Relaxed point defects in Zr4N (Cmce)

Each is one defect in a periodic cell, named by the atoms that it adds and removes. Nearby atoms may have rearranged, and its site needn't be the most stable one. Unless it was free, the lattice is the bulk crystal's, which may come from another functional.

One interstitial As atom (AsN16Zr64), relaxed in r2SCAN with the lattice free:
81
Lattice="6.4847 -0.0558 10.547 -0.0139 -0.0737 21.1026 -12.9428 -11.4804 -10.5028" pbc="T T T"
Zr -9.553 -9.746 -6.493
Zr -11.311 -10.688 -3.885
N -9.681 -11.511 -2.579
Zr -9.669 -9.595 -1.372
Zr -4.863 -6.586 -1.359
Zr -6.429 -9.628 -1.192
Zr -3.241 -3.826 -1.248
Zr -6.621 -7.528 1.248
Zr -11.29 -10.696 1.348
Zr -4.845 -4.893 1.297
Zr -8.053 -10.709 1.395
As -4.844 -8.665 2.651
Zr -0.004 -3.873 3.835
Zr -9.703 -9.628 3.898
Zr -1.635 -6.621 3.907
Zr -4.956 -6.495 4.014
Zr -3.24 -3.854 4.05
Zr 1.614 -0.901 3.961
Zr -6.574 -9.656 4.275
N -3.246 -5.794 5.269
N 0.006 -0.074 5.313
Zr -3.26 -7.702 6.495
Zr -1.607 -4.969 6.549
Zr 0.01 -1.968 6.506
Zr -11.306 -10.724 6.636
Zr -4.856 -4.934 6.611
Zr -8.076 -10.766 6.686
Zr -6.501 -7.694 6.703
N -0.008 -5.819 7.882
Zr -0.012 -3.908 9.116
Zr -9.687 -9.654 9.155
Zr -4.881 -6.624 9.222
Zr -1.67 -6.62 9.175
Zr 1.624 -0.869 9.222
Zr -3.258 -3.87 9.319
Zr 4.861 -0.88 9.256
Zr -6.463 -9.638 9.392
N -3.274 -5.787 10.531
N 0.017 -0.04 10.546
Zr -3.275 -7.714 11.739
Zr 0.037 -1.966 11.744
Zr -11.231 -10.853 11.844
Zr -1.664 -4.922 11.83
Zr -8.023 -10.771 11.935
Zr -4.876 -4.962 11.87
Zr -6.485 -7.72 11.96
Zr 3.258 -1.977 11.97
N -0.039 -5.796 13.151
N 3.258 -0.057 13.177
Zr -0.032 -3.867 14.367
Zr -4.898 -6.652 14.51
Zr -1.68 -6.633 14.47
Zr 1.632 -0.906 14.491
Zr 4.853 -0.918 14.523
Zr -3.282 -3.902 14.617
Zr -6.428 -9.689 14.666
N -3.261 -5.827 15.815
N 0.029 -0.08 15.83
Zr -3.239 -7.766 17.013
Zr 0.013 -1.998 17.042
Zr -4.868 -4.998 17.139
Zr -1.609 -4.998 17.097
Zr -8.033 -10.784 17.23
Zr -6.518 -7.753 17.23
Zr 3.253 -2.012 17.255
N 0.003 -5.827 18.44
N 3.237 -0.097 18.468
Zr -1.627 -6.637 19.719
Zr -0.013 -3.911 19.653
Zr 1.611 -0.934 19.749
Zr 4.849 -0.926 19.811
N -3.25 -5.794 21.047
N 0.002 -0.074 21.092
Zr -3.129 -7.748 22.13
Zr -0.005 -2.013 22.311
Zr -1.613 -5.005 22.385
Zr 3.272 -2.056 22.54
N -0.018 -5.866 23.731
N 3.279 -0.127 23.757
Zr 4.905 -1.001 25.078
Zr 3.252 -2.016 27.792
